Relaxed structures from a DFT study of gaseous Si(OMe)3(OtBu); name: (tert-butoxy)trimethoxysilane

They can include metastable forms and fragments. An ion may have rearranged or come apart. Learned potentials proposed many of the starting structures.

The neutral form of Si(OMe)3(OtBu) (7 C, 18 H, 4 O and 1 Si atoms, singlet), relaxed in ωB97X-D3(BJ):
30
pbc="F F F"
Si -0.155 -1.001 -0.119
C -0.962 -2.068 2.189
O -0.255 -2.215 0.968
H -0.893 -3.015 2.746
H -0.532 -1.259 2.801
H -2.028 -1.844 2.009
C -2.204 -1.65 -1.692
O -1.583 -0.692 -0.848
H -1.589 -1.848 -2.585
H -2.37 -2.602 -1.161
H -3.178 -1.249 -2.011
C 2.198 -1.916 -0.978
O 0.877 -1.497 -1.28
H 2.778 -1.1 -0.512
H 2.693 -2.207 -1.917
H 2.194 -2.78 -0.293
C 1.393 2.379 1.158
C 0.344 1.698 0.28
C -1.045 2.289 0.531
C 0.726 1.806 -1.198
O 0.327 0.318 0.692
H 1.453 3.455 0.931
H 2.382 1.928 0.99
H 1.133 2.258 2.221
H -1.797 1.766 -0.078
H -1.062 3.36 0.275
H -1.315 2.179 1.592
H -0.022 1.31 -1.834
H 1.704 1.335 -1.379
H 0.787 2.863 -1.498

The cation of Si(OMe)3(OtBu) (7 C, 18 H, 4 O and 1 Si atoms, charge +1, doublet), relaxed in ωB97X-D3(BJ):
30
pbc="F F F"
Si -0.018 -1.005 -0.068
C -1.011 -2.233 2.144
O -0.057 -2.11 1.083
H -0.948 -3.256 2.536
H -0.771 -1.521 2.949
H -2.033 -2.046 1.778
C -2.152 -1.526 -1.627
O -1.416 -0.633 -0.773
H -1.563 -1.768 -2.524
H -2.406 -2.452 -1.09
H -3.078 -1.016 -1.924
C 2.266 -2.201 -0.986
O 1.188 -1.258 -1.085
H 3.203 -1.656 -0.801
H 2.339 -2.735 -1.944
H 2.088 -2.919 -0.173
C 1.333 2.606 1.15
C 0.444 1.746 0.257
C -1.146 2.296 0.553
C 0.673 1.869 -1.24
O 0.335 0.496 0.745
H 1.256 3.664 0.869
H 2.373 2.275 0.999
H 1.076 2.48 2.21
H -1.804 1.661 -0.049
H -1.084 3.335 0.205
H -1.327 2.213 1.629
H -0.082 1.321 -1.819
H 1.663 1.445 -1.47
H 0.662 2.927 -1.535
